Relaxed crystal structures

ZrTiPb (I4/mmm), relaxed in r2SCAN:
{"group": "I4/mmm", "cell": {"a": 4.086, "c": 15.725}, "sites": [["Ti", "4c", 0, 0.5, 0], ["Zr", "4e", 0, 0, 0.3227], ["Pb", "4e", 0, 0, 0.1325]]}

ZrTiBi (I4/mmm), relaxed in r2SCAN:
{"group": "I4/mmm", "cell": {"a": 4.044, "c": 15.973}, "sites": [["Ti", "4c", 0, 0.5, 0], ["Zr", "4e", 0, 0, 0.3201], ["Bi", "4e", 0, 0, 0.1304]]}

ZrTiPb (I4/mmm), no spin, relaxed in r2SCAN:
{"group": "I4/mmm", "cell": {"a": 4.043, "c": 15.888}, "sites": [["Ti", "4c", 0, 0.5, 0], ["Zr", "4e", 0, 0, 0.3213], ["Pb", "4e", 0, 0, 0.1316]]}

LuZrAs (I4/mmm), relaxed in r2SCAN:
{"group": "I4/mmm", "cell": {"a": 4.024, "c": 15.604}, "sites": [["Zr", "4c", 0, 0.5, 0], ["Lu", "4e", 0, 0, 0.3219], ["As", "4e", 0, 0, 0.1367]]}

Lu2Zr4SnSb2 (I4/mmm), relaxed in r2SCAN:
{"group": "I4/mmm", "cell": {"a": 4.198, "c": 48.64}, "sites": [["Zr", "4c", 0, 0.5, 0], ["Zr", "8g", 0, 0.5, 0.168], ["Zr", "4e", 0, 0, 0.2253], ["Lu", "4e", 0, 0, 0.4409], ["Lu", "4e", 0, 0, 0.1089], ["Sb", "4e", 0, 0, 0.046], ["Sb", "4e", 0, 0, 0.3782], ["Sn", "4e", 0, 0, 0.2862]]}
